Relaxed structures: amorphous SiO2/HfO2 with an oxide layer of 75% Ti and 25% Po

Each slab has the added oxide between SiO2 below and HfO2 above. Learned potentials melted, quenched and relaxed it. DFT then relaxed only its middle, for up to 12 steps.

A slab (Hf24O112Po2Si24Ti6), relaxed in r2SCAN:
168
Lattice="10.5 0 0 0 10.5 0 0 0 29" pbc="T T F"
O 3.696 0.195 5.181
O 1.957 2.213 5.219
O 0.95 10.071 5.268
O 6.264 9.827 5.382
Si 2.177 0.62 5.641
O 6.562 4.452 5.649
O 9.173 5.46 5.645
O 7.103 7.134 5.555
O 8.821 9.131 5.564
O 1.336 4.87 5.735
O 0.394 7.495 5.896
Si 5.102 0.3 6.038
O 3.919 3.954 5.994
Si 7.304 8.705 6.009
Si 2.313 3.588 6.085
Si 7.601 5.665 6.092
Si 10.387 9.056 6.052
O 5.554 1.892 6.157
Si 0.138 5.901 6.246
Si 5.445 3.518 6.452
O 2.238 0.575 7.25
O 4.855 10.169 7.522
O 2.057 3.175 7.633
O 6.982 8.707 7.623
O 10.259 9.547 7.595
O 7.612 5.646 7.714
O 0.058 5.784 7.86
O 5.776 3.847 8.042
Si 1.889 1.726 8.317
O 4.657 7.613 8.427
Si 5.565 8.991 8.388
O 2.409 6.314 8.485
O 0.335 1.472 8.714
Si 6.919 4.729 8.846
Si 10.296 10.442 8.923
Si 0.958 6.049 9.17
Si 3.482 7.136 9.358
O 8.136 3.926 9.537
O 2.876 1.68 9.606
O 8.816 10.435 9.64
O 2.908 8.545 9.877
O 5.76 9.416 9.884
O 6.063 5.412 10.024
O 0.605 7.366 10.094
O 0.779 9.936 10.092
O 0.989 4.844 10.239
Si 1.494 8.631 10.635
O 3.737 6.199 10.651
O 4.276 3.539 10.926
Si 3.659 2.016 10.983
Si 8.352 3.352 11.035
Si 4.817 5.066 11.02
Si 8.322 0.36 11.141
O 7.772 1.867 11.054
O 4.926 1.003 11.215
Si 5.54 10.008 11.346
O 9.878 3.364 11.527
Si 0.479 4.543 11.759
O 7.085 10.058 11.851
O 7.516 4.214 12.085
O 9.562 0.262 12.167
O 1.898 8.773 12.205
O 4.604 9.029 12.231
O 2.76 1.751 12.296
O 10.33 5.876 12.434
O 5.292 5.392 12.531
O 1.579 3.931 12.748
Si 6.811 5.26 13.076
Si 3.271 8.722 13.104
O 7.646 6.635 13.191
Ti 9.395 6.792 13.705
Ti 1.756 2.373 13.785
O 3.245 7.31 13.878
Ti 9.759 10.345 13.909
O 9.861 8.525 13.95
O 3.336 9.885 14.263
O 0.89 0.684 14.373
Po 5.185 2.246 14.442
O 6.73 4.529 14.498
O 8.454 0.62 14.808
O 3.216 2.083 14.962
O 5.774 0.497 15.06
O 0.849 3.289 15.161
O 9.575 5.811 15.211
Si 3.011 7.077 15.485
O 2.1 5.744 15.681
Ti 0.509 4.826 15.967
O 1.854 8.235 15.996
Po 2.345 10.279 15.96
Ti 7.341 0.023 16.226
O 5.535 3.103 16.218
O 4.422 7.338 16.227
O 8.033 8.891 16.291
Hf 7.23 4.441 16.424
O 8.879 3.481 16.603
O 8.264 0.821 17.567
O 0.562 4.383 17.737
O 7.181 5.997 17.68
O 5.878 0.675 17.766
O 3.216 9.302 17.816
O 3.134 1.386 17.945
O 10.41 9.345 17.854
O 3.397 3.878 18.038
O 10.298 6.794 17.961
Hf 8.643 8.073 18.104
O -0.001 1.752 18.164
O 6.904 3.387 18.207
Hf 4.817 7.907 18.219
Hf 4.988 2.546 18.28
Ti 8.762 2.506 18.251
O 3.1 6.715 18.3
O 6.675 8.629 18.334
Hf 1.454 7.996 18.374
Hf 1.7 2.834 18.522
Hf 10.246 0.138 19.494
O 8.848 4.076 19.498
Hf 10.38 5.422 19.526
Hf 6.681 10.376 19.485
Hf 3.263 0.077 19.568
Hf 6.981 5.122 19.569
Hf 3.45 5.231 19.594
O 8.606 9.41 19.65
O 5.164 4.097 19.758
O 5.186 6.605 19.816
O 4.851 9.342 19.788
O 1.531 9.465 19.775
O 8.539 6.635 19.925
O 5.005 1.419 20.005
O 8.505 1.452 19.962
O 1.627 4.211 19.972
O 1.374 6.808 20.042
O 1.622 1.476 20.056
O 3.298 0.298 21.654
O 6.803 0.298 21.654
O 10.302 0.298 21.655
O 3.306 5.549 21.654
O 6.808 5.548 21.651
O 10.303 5.547 21.653
O 3.306 8.077 21.849
O 6.804 8.076 21.846
O 10.306 8.076 21.849
O 3.307 2.826 21.854
O 6.809 2.827 21.851
O 10.306 2.826 21.853
Hf 1.555 1.714 22.14
Hf 5.058 1.716 22.139
Hf 8.556 1.714 22.14
Hf 1.556 6.965 22.136
Hf 5.055 6.965 22.134
Hf 8.555 6.964 22.134
Hf 3.307 4.3 23.241
Hf 6.809 4.303 23.239
Hf 10.306 4.3 23.241
Hf 6.804 9.549 23.238
Hf 3.304 9.552 23.239
Hf 10.304 9.55 23.239
O 1.553 0.346 23.613
O 5.053 0.347 23.611
O 8.554 0.347 23.615
O 1.557 5.595 23.609
O 5.058 5.596 23.608
O 8.556 5.599 23.612
O 1.555 3.154 23.668
O 5.059 3.156 23.665
O 8.557 3.157 23.665
O 1.555 8.405 23.661
O 5.056 8.405 23.662
O 8.553 8.406 23.658

A slab (Hf24O112Po2Si24Ti6), relaxed in r2SCAN:
168
Lattice="10.5 0 0 0 10.5 0 0 0 29" pbc="T T F"
O 6.327 1.685 5.241
O 8.274 3.358 5.16
O 5.627 4.313 5.475
O 10.084 5.055 5.569
O 4.597 10.316 5.601
O 1.891 0.118 5.7
Si 6.782 3.162 5.732
O 0.167 2.249 5.874
Si 9.652 3.538 6.016
O 1.067 7.062 6.022
O 9.02 7.674 6.041
O 9.786 10.264 6.001
O 7.184 9.766 6.103
Si 5.993 0.391 6.169
O 3.271 8.268 6.241
O 3.303 5.57 6.316
Si 3.222 9.884 6.321
Si 0.534 0.724 6.403
Si 10.114 6.482 6.379
Si 8.67 9.215 6.532
Si 4.653 4.762 6.741
Si 2.508 6.942 6.733
O 6.888 3.154 7.36
O 4.352 3.371 7.577
O 9.363 3.619 7.599
O 5.704 0.952 7.693
O 5.41 5.811 7.707
O 3.261 10.345 7.873
O 0.81 0.624 8.033
O 9.987 6.098 7.971
Si 5.638 2.513 8.166
O 8.748 9.251 8.153
O 2.224 7.022 8.326
Si 9.175 4.836 8.638
O 6.569 7.898 8.651
Si 2.168 0.381 8.923
O 7.698 5.417 8.902
Si 6.348 6.304 8.907
O 2.674 1.866 9.418
Si 7.697 8.911 9.354
O 2.963 4.742 9.58
O 5.844 2.699 9.711
Si 2.361 6.277 9.766
O 6.896 10.23 9.9
O 2.003 9.765 10.039
O 9.604 4.352 10.106
Si 2.686 3.255 10.268
O 5.676 5.973 10.373
O 0.993 6.024 10.591
O 3.161 7.388 10.648
O 8.417 8.342 10.728
O 4.545 9.6 10.827
O 1.282 3.368 11.019
Si 3.067 8.969 10.972
Si 0.302 4.656 11.129
Si 5.392 2.691 11.237
Si 5.956 10.249 11.231
O 3.835 3.036 11.385
O 5.717 1.241 11.846
Si 5.921 5.479 11.908
O 6.208 3.842 12.01
Si 8.31 8.974 12.269
O 2.496 9.341 12.419
O 6.735 9.437 12.387
O 9.357 10.194 12.419
O 7.264 6.14 12.498
O 10.418 4.724 12.665
O 4.701 5.747 12.934
O 8.51 8.053 13.62
O 8.021 1.925 13.674
Po 9.904 0.969 14.013
O 2.763 7.246 14.14
Si 0.275 5.174 14.19
O 0.178 6.775 14.228
Ti 2.459 9.025 14.158
Ti 7.329 6.614 14.267
Po 6.394 2.641 14.602
Ti 4.231 6.403 14.636
O 5.847 7.548 14.605
O 1.627 4.424 14.716
O 0.781 9.6 14.672
O 3.946 9.851 14.765
O 9.56 4.564 15.036
O 6.813 4.861 14.95
O 8.912 10.289 15.299
Hf 9.884 8.2 15.361
O 3.409 2.535 15.745
O 3.871 5.046 15.764
O 5.843 0.931 15.87
O 0.312 1.949 15.893
Si 2.653 3.958 15.907
Ti 5.183 9.108 15.926
O 8.309 6.821 16.04
O 7.629 2.67 16.224
O 4.145 7.623 16.357
Hf 8.278 4.635 16.469
O 6.967 9.091 16.625
O 0.552 7.359 16.691
Hf 7.695 0.548 16.823
Hf 4.159 1.485 17.339
O 1.969 3.985 17.424
O 4.597 9.894 17.507
Ti 0.408 2.158 17.609
O 9.353 1.128 17.834
O 5.333 3.002 17.847
O 9.595 3.805 17.762
O 9.296 8.974 17.824
O 2.166 1.315 17.851
Hf 7.673 7.615 18.11
O 2.043 8.965 18.101
O 7.266 5.477 18.17
Hf 3.672 7.595 18.337
Ti 0.511 7.753 18.427
O 5.733 7.882 18.628
O 7.128 0.478 18.745
O 4.181 5.682 18.783
O 1.849 6.576 19.032
O 9.434 6.613 18.96
Hf 5.635 4.304 19.244
O 4.139 0.811 19.41
Hf 2.336 4.654 19.371
Hf 9.151 4.705 19.505
Hf 5.632 9.823 19.482
Hf 9.305 10.297 19.471
Hf 2.211 10.458 19.48
O 0.46 0.972 19.647
O 0.493 3.886 19.932
O 7.622 8.806 19.938
O 3.88 3.535 20.023
O 7.472 3.653 19.995
O 3.81 8.807 20.002
O 0.335 8.938 19.98
O 2.197 4.821 21.616
O 5.699 4.825 21.617
O 9.19 4.826 21.618
O 2.197 10.07 21.611
O 5.698 10.074 21.613
O 9.188 10.075 21.613
O 2.2 2.295 21.807
O 5.702 2.297 21.812
O 9.2 2.299 21.81
O 2.199 7.544 21.809
O 5.7 7.547 21.813
O 9.198 7.547 21.811
Hf 0.45 3.41 22.099
Hf 3.95 3.41 22.098
Hf 7.45 3.415 22.101
Hf 0.45 8.659 22.095
Hf 3.951 8.659 22.096
Hf 7.449 8.664 22.099
Hf 2.2 0.823 23.194
Hf 5.701 0.824 23.198
Hf 9.199 0.825 23.197
Hf 2.2 6.074 23.199
Hf 5.701 6.075 23.202
Hf 9.198 6.076 23.202
O 0.451 1.97 23.623
O 3.949 1.97 23.624
O 7.451 1.972 23.625
O 0.448 4.78 23.57
O 3.95 4.779 23.572
O 7.447 4.782 23.58
O 0.45 7.222 23.624
O 3.949 7.222 23.626
O 7.451 7.223 23.627
O 0.447 10.029 23.564
O 3.949 10.029 23.567
O 7.448 10.031 23.574

A slab (Hf24O112Po2Si24Ti6), relaxed in r2SCAN:
168
Lattice="10.5 0 0 0 10.5 0 0 0 30" pbc="T T F"
O 10.432 10.447 5.483
O 2.629 0.649 5.584
O 0.204 5.222 5.581
O 7.85 9.579 5.606
O 2.8 4.302 5.701
O 0.784 2.546 5.761
O 5.471 4.987 5.813
O 8.093 5.905 5.772
O 9.876 7.841 5.934
O 6.049 7.687 5.965
O 5.212 10.276 5.98
Si 1.084 0.961 6.065
Si 1.238 4.073 6.162
Si 9.383 9.387 6.176
O 4.524 2.376 6.296
Si 6.55 6.152 6.279
Si 9.622 6.257 6.282
Si 4.257 4.004 6.396
Si 6.425 9.243 6.364
Si 4.026 0.804 6.452
O 1.032 0.646 7.652
O 1.184 4.244 7.774
O 9.28 9.691 7.781
O 6.723 6.075 7.874
O 9.85 6.064 7.9
O 3.598 0.367 7.986
O 4.113 4.438 7.953
O 6.734 9.429 7.966
Si 8.024 10.09 8.73
Si 2.177 0.593 8.774
O 7.815 1.216 8.82
Si 0.467 5.274 8.794
O 5.628 2.714 9.1
Si 4.808 4.085 9.375
Si 6.61 6.451 9.404
O 5.722 7.792 9.547
O 1.546 6.151 9.585
O 1.841 9.8 9.696
O 2.151 1.799 9.916
Si 6.883 2.032 9.9
O 10.17 4.436 9.904
O 5.818 5.186 9.976
O 7.979 6.764 10.194
O 8.263 9.432 10.171
O 7.797 3.281 10.31
O 10.33 7.931 10.34
O 3.768 3.971 10.634
O 4.237 9.532 10.71
Si 1.072 7.056 10.838
Si 8.79 8.037 10.845
Si 9.245 3.587 10.897
Si 5.334 8.384 10.972
Si 2.671 9.383 10.995
O 6.433 1.165 11.222
O 10.003 2.177 11.185
O 2.383 7.847 11.269
O 4.944 7.045 11.771
Po 1.393 1.962 11.935
O 6.386 9.123 11.934
Si 4.182 3.988 12.201
O 8.943 4.548 12.176
O 0.66 6.335 12.21
O 8.767 7.97 12.425
O 2.359 10.184 12.383
Si 6.357 0.147 12.517
O 5.74 3.914 12.505
O 0.963 3.796 12.867
O 3.309 2.852 12.951
O 3.568 5.325 13.056
Ti 10.363 5.246 13.316
Si 4.524 6.679 13.267
O 4.995 0.226 13.432
O 7.658 0.146 13.499
O 8.138 2.628 13.586
Hf 7.287 4.376 13.665
O 3.712 7.941 13.867
Ti 3.463 9.759 13.906
O 5.822 6.189 14.109
O 8.718 5.883 14.157
Si 8.471 1.272 14.406
Po 8.254 7.903 14.496
O 9.998 0.824 14.65
Hf 2.458 4.054 14.663
O 10.194 8.21 14.876
O 0.833 5.324 14.965
O 1.819 2.355 15.179
O 2.392 10.079 15.234
O 6.776 4.129 15.624
O 7.706 1.48 15.831
O 9.482 3.445 15.858
O 3.871 4.601 15.935
Hf 0.975 0.85 16.182
O 7.523 6.788 16.205
Hf 5.529 5.893 16.278
Ti 0.829 7.838 16.343
O 5.003 7.786 16.391
Ti 7.897 3.058 16.716
Ti 10.334 4.828 16.719
O 7.296 9.566 16.939
O 2.344 6.998 16.955
O 10.131 6.71 17.143
O 1.295 4.297 17.425
O 0.834 9.275 17.376
O 10.018 1.111 17.587
Ti 5.654 9.078 17.631
O 2.024 1.656 17.733
O 8.752 4.683 17.931
O 6.196 5.609 18.138
Hf 8.142 6.807 18.129
Hf 3.037 3.434 18.244
Hf 8.444 0.009 18.358
O 5.131 0.116 18.383
O 7.579 2.149 18.37
Si 2.824 6.84 18.503
O 4.834 2.877 18.57
O 9.112 8.487 18.669
O 3.593 5.432 18.817
O 6.579 7.992 18.821
O 4.012 7.874 18.919
Hf 0.719 1.458 19.425
Hf 0.448 8.773 19.513
Hf 5.945 1.635 19.608
O 1.599 7.012 19.561
Hf 5.397 6.628 19.74
O 9.861 10.466 19.845
O 2.189 2.941 19.931
O 9.93 2.876 19.922
Hf 8.418 4.026 19.934
O 7.248 0.024 19.986
O 1.829 10.142 19.962
O 7.924 6.138 20.098
O 6.913 3.134 20.705
O 5.641 5.427 21.424
O 5.859 8.126 21.369
O 0.65 4.927 21.627
O 0.563 8.276 21.571
O 0.715 1.296 21.674
O 5.942 1.356 21.734
O 3.208 4.859 21.736
O 3.13 8.321 21.677
O 3.147 1.203 21.822
Hf 2.307 3.067 21.963
O 8.402 4.56 22.026
Hf 2.101 6.522 21.982
Hf 2.019 10.018 22.046
Hf 7.134 10.016 21.97
Hf 7.343 6.386 22.153
O 8.378 8.412 22.197
O 8.453 0.928 22.622
Hf 7.255 2.865 23.112
Hf 4.617 8.294 23.091
Hf 9.981 4.745 23.21
Hf 4.737 4.995 23.245
Hf 10.039 8.087 23.247
Hf 4.669 1.108 23.343
Hf 10.214 1.408 23.343
O 3.893 3.072 23.414
O 0.978 3.071 23.489
O 5.966 6.824 23.527
O 5.912 9.831 23.539
O 0.787 6.498 23.552
O 3.474 6.612 23.58
O 8.847 6.438 23.67
O 0.386 9.982 23.695
O 3.363 9.955 23.652
O 6.425 4.351 24.031
O 9.065 3.018 24.051
O 6.195 1.798 24.351

A slab (Hf24O112Po2Si24Ti6), relaxed in r2SCAN:
168
Lattice="10.5 0 0 0 10.5 0 0 0 29" pbc="T T F"
O 8.019 7.15 5.179
O 6.321 9.27 5.285
O 5.318 6.712 5.431
O 8.17 0.663 5.635
O 4.869 4.063 5.572
O 5.598 1.404 5.807
O 0.346 6.641 5.827
Si 6.573 7.713 5.758
O 3.066 2.214 5.985
Si 6.651 0.181 6.072
O 2.818 5.676 6.078
O 0.367 1.914 6.223
Si 4.449 5.534 6.172
Si 9.285 6.987 6.218
Si 4.62 2.615 6.305
O 8.524 3.012 6.404
Si 9.27 1.555 6.5
O 1.88 10.378 6.55
Si 1.857 1.486 6.782
Si 1.638 6.504 6.829
O 9.398 8.479 6.87
O 8.886 5.684 7.1
O 2.342 7.92 7.148
O 6.735 7.722 7.377
Si 8.494 4.187 7.517
O 6.513 10.289 7.67
O 9.37 0.597 7.823
O 4.791 5.529 7.767
Si 1.972 9.331 7.783
O 4.869 2.918 7.906
Si 9.541 9.507 8.126
O 7.057 4.287 8.217
O 1.124 5.967 8.295
O 2.27 1.735 8.37
O 9.59 3.572 8.545
Si 6.81 8.898 8.487
Si 5.484 4.293 8.562
O 0.569 9.319 8.62
O 3.149 9.835 8.775
O 8.314 9.048 9.124
O 5.567 8.629 9.477
O 2.309 4.173 9.562
Si 2.114 2.583 9.732
Si 1.289 5.418 9.79
Si 4.188 9.34 9.939
Si 9.892 3.384 10.11
O 5.423 4.462 10.163
O 0.601 2.295 10.316
O 10.46 4.837 10.53
O 4.71 0.142 10.746
O 1.74 6.593 10.732
O 3.154 2.201 10.881
O 8.633 2.871 10.932
O 3.36 8.419 10.96
Si 5.833 5.064 11.632
O 6.649 6.489 11.612
Si 3.787 1.005 11.734
Si 2.037 7.836 11.697
O 0.645 8.652 12.059
O 2.552 0.027 12.231
Si 8.007 2.892 12.428
O 6.847 4.019 12.425
O 4.463 5.337 12.433
O 7.404 1.439 12.752
O 9.099 6.809 12.84
Po 0.814 0.623 13.035
O 4.639 1.469 13.002
O 6.522 9.1 12.958
Ti 7.278 7.356 13.116
O 2.433 7.29 13.159
O 9.324 3.099 13.43
Ti 6.361 0.241 13.681
Ti 10.221 7.894 13.676
O 1.928 1.986 13.955
Hf 3.997 6.459 14
O 6.228 6.401 14.284
O 8.562 8.438 14.51
O 0.606 9.753 14.487
O 4.908 3.656 14.731
Hf 3.73 2.014 14.892
O 4.479 8.256 14.883
Si 9.585 3.523 15.007
O 7.48 0.117 15.122
O 5.011 0.385 15.097
O 0.457 4.379 15.275
O 8.29 4.462 15.304
O 2.884 5.586 15.348
O 0.27 7.352 15.352
Po 6.349 4.585 15.843
Si 8.123 9.326 15.833
O 9.66 2.228 15.964
Ti 4.082 9.524 16.03
Si 1.833 4.639 16.118
O 2.955 0.689 16.312
Ti 0.607 8.808 16.331
O 2.611 3.219 16.426
O 2.465 8.56 16.386
O 6.351 2.724 16.735
O 9.464 9.755 16.674
O 7.18 8.468 16.839
O 1.571 5.444 17.555
O 4.552 8.78 17.75
Hf 9.618 1.54 17.822
O 7.43 5.771 17.79
O 0.911 0.337 17.928
O 4.483 6.138 17.944
O 7.734 0.614 18
Hf 2.477 1.768 18.046
Hf 2.722 7.398 18.087
O 0.774 8.056 18.068
O 4.615 1.169 18.216
Hf 6.181 7.336 18.171
Ti 6.412 1.968 18.361
O 0.631 2.867 18.471
O 8.352 2.97 18.641
O 2.981 3.488 19.224
O 5.98 3.543 19.361
Hf 1.081 4.598 19.384
Hf 7.871 4.72 19.415
Hf 4.425 4.804 19.539
Hf 0.759 9.596 19.545
Hf 4.484 10.079 19.493
O 2.756 8.739 19.565
O 6.273 8.727 19.603
Hf 7.985 9.851 19.595
O 9.756 5.404 19.801
O 9.501 8.645 19.752
O 2.699 0.741 19.907
O 9.692 0.693 19.9
O 2.635 6.013 19.911
O 6.238 0.752 20.043
O 6.186 6.062 19.989
O 0.943 4.82 21.612
O 4.438 4.822 21.615
O 7.948 4.824 21.614
O 0.938 10.071 21.607
O 4.448 10.072 21.608
O 7.943 10.074 21.607
O 0.947 2.099 21.795
O 4.441 2.1 21.8
O 7.944 2.099 21.8
O 0.944 7.346 21.805
O 4.443 7.348 21.802
O 7.941 7.348 21.803
Hf 2.693 0.982 22.086
Hf 6.193 0.983 22.088
Hf 9.695 0.98 22.087
Hf 2.693 6.229 22.097
Hf 6.192 6.232 22.094
Hf 9.692 6.229 22.097
Hf 0.946 3.564 23.193
Hf 4.442 3.565 23.195
Hf 7.946 3.565 23.194
Hf 0.943 8.815 23.192
Hf 4.444 8.816 23.191
Hf 7.943 8.819 23.192
O 2.693 2.412 23.62
O 6.193 2.418 23.616
O 9.697 2.415 23.614
O 2.689 4.855 23.571
O 6.193 4.858 23.565
O 9.697 4.858 23.571
O 2.695 7.666 23.623
O 6.191 7.669 23.62
O 9.691 7.668 23.62
O 2.691 10.106 23.554
O 6.195 10.111 23.563
O 9.692 10.109 23.562

A slab (Hf24O112Po2Si24Ti6), relaxed in r2SCAN:
168
Lattice="10.5 0 0 0 10.5 0 0 0 29" pbc="T T F"
O 5.676 0.878 5.122
O 5.989 3.707 5.254
O 4.788 8.552 5.338
O 7.83 5.786 5.53
O 5.156 6.067 5.885
Si 5.198 10.013 5.941
Si 5.959 2.256 6.004
Si 6.423 5.077 6.03
O -0.001 6.681 5.977
O 2.629 6.923 6.017
Si 4.192 7.309 6.244
O 2.158 2.069 6.399
O 1.403 4.589 6.394
Si 8.938 6.659 6.385
O 8.448 8.192 6.378
O 8.978 0.225 6.612
O 7.445 2.252 6.628
O 3.774 10.405 6.61
Si 1.363 6.176 6.717
O 10.113 2.678 6.92
O 6.44 9.789 6.962
O 4.737 2.256 7.104
Si 1.163 3.161 7.08
Si 3.377 1.341 7.194
Si 8.837 1.728 7.225
Si 8.029 9.513 7.17
O 6.666 4.734 7.624
O 4.245 7.67 7.842
O 8.926 6.031 7.895
O 1.363 6.406 8.345
O 6.693 7.176 8.465
O 1.645 3.34 8.636
Si 7.486 5.762 8.579
O 2.813 1.052 8.692
O 8.643 1.626 8.832
O 8.263 9.516 8.781
Si 5.213 7.354 9.082
Si 1.53 5.013 9.321
Si 8.273 0.304 9.743
O 5.1 5.841 9.768
O 7.879 5.11 9.976
O 6.801 0.695 10.248
Si 2.99 1.668 10.179
O 3.478 3.169 10.215
O 2.805 5.429 10.164
O 5.231 8.454 10.324
O 0.309 5.043 10.38
O 5.744 3.489 10.527
Si 4.211 4.611 10.519
O 4.217 0.832 10.852
Si 7.141 4.142 10.987
O 9.09 10.097 10.983
O 9.519 7.228 11.081
O 1.786 1.414 11.232
O 8.051 2.863 11.433
Ti 5.74 1.372 11.508
Si 10.283 5.895 11.65
Si 8.914 8.625 11.696
Si 5.775 8.783 11.844
O 7.333 8.305 11.951
O 4.229 4.821 12.184
O 6.796 4.974 12.342
O 9.426 4.792 12.475
O 5.832 10.296 12.505
O 10.288 2.204 12.561
Si 1.355 1.902 12.723
Si 9.081 3.22 12.667
O 0.846 6.372 12.836
O 4.754 8.01 12.884
O 9.857 8.797 13.015
O 5.607 2.663 13.139
O 2.098 3.309 13.139
Si 5.48 4.357 13.054
O 1.601 0.873 13.933
O 8.314 2.987 14.041
Si 3.606 7.78 13.993
O 2.294 8.762 13.983
O 3.082 6.265 14.146
Ti 0.48 7.893 14.051
Ti 1.859 4.734 14.211
O 5.653 4.684 14.626
Hf 6.634 2.575 14.987
O 0.287 4.409 15.001
O 9.714 6.901 14.988
O 4.194 7.911 15.519
O 0.16 9.204 15.504
Hf 1.905 10.38 15.602
O 7.769 8.897 15.717
Po 5.822 9.635 15.742
O 6.869 0.87 15.805
O 2.869 4.503 15.782
O 3.849 0.528 15.864
Hf 9.312 5.125 16.117
O 7.536 6.176 16.154
O 1.588 7.06 16.233
Ti 3.239 6.288 16.308
Ti 9.229 8.211 16.318
O 7.763 3.644 16.375
Ti 6.181 5.069 16.448
O 5.304 3.056 16.553
O 1.542 1.546 16.757
Hf 3.622 2.194 17.096
O 4.939 6.087 17.222
O 9.785 6.554 17.567
O 2.157 9.387 17.681
O 5.859 9.37 17.697
O 9.732 4.039 17.892
O 9.82 9.021 17.948
O 2.447 3.488 18.206
Hf 1.052 7.656 18.174
Hf 0.619 2.511 18.345
O 6.592 4.609 18.345
O 2.797 6.474 18.296
O 9.277 1.439 18.421
Hf 7.747 2.844 18.363
O 3.914 1.065 18.699
O 6.504 1.572 19.051
Hf 2.63 10.237 19.454
Hf 6.014 10.265 19.461
Hf 9.712 10.255 19.497
O 1.002 1.018 19.582
Hf 2.439 4.981 19.562
Hf 9.494 5.372 19.567
Po 5.867 5.983 19.609
O 0.763 6.343 19.732
O 7.85 6.481 19.828
O 0.733 3.818 20.033
O 4.363 4.444 20.027
O 0.901 9.015 20
O 7.842 9.535 19.98
O 8.216 3.733 20.066
O 4.324 9.208 20.067
O 2.611 5.136 21.675
O 6.108 5.139 21.675
O 9.602 5.14 21.676
O 2.61 10.386 21.676
O 6.11 10.39 21.677
O 9.602 10.391 21.677
O 2.615 2.61 21.867
O 6.115 2.613 21.873
O 9.614 2.615 21.873
O 2.615 7.861 21.869
O 6.115 7.864 21.873
O 9.613 7.865 21.873
Hf 0.864 3.727 22.16
Hf 4.364 3.728 22.16
Hf 7.863 3.73 22.163
Hf 0.865 8.977 22.16
Hf 4.365 8.978 22.161
Hf 7.863 8.98 22.164
Hf 2.615 1.141 23.26
Hf 6.114 1.143 23.263
Hf 9.613 1.144 23.262
Hf 2.615 6.39 23.258
Hf 6.115 6.391 23.262
Hf 9.613 6.394 23.261
O 0.861 5.098 23.628
O 4.364 5.097 23.631
O 7.859 5.1 23.635
O 0.861 10.348 23.63
O 4.365 10.348 23.632
O 7.859 10.351 23.637
O 0.867 2.289 23.686
O 4.362 2.289 23.687
O 7.865 2.293 23.688
O 0.867 7.539 23.686
O 4.364 7.539 23.687
O 7.866 7.542 23.689
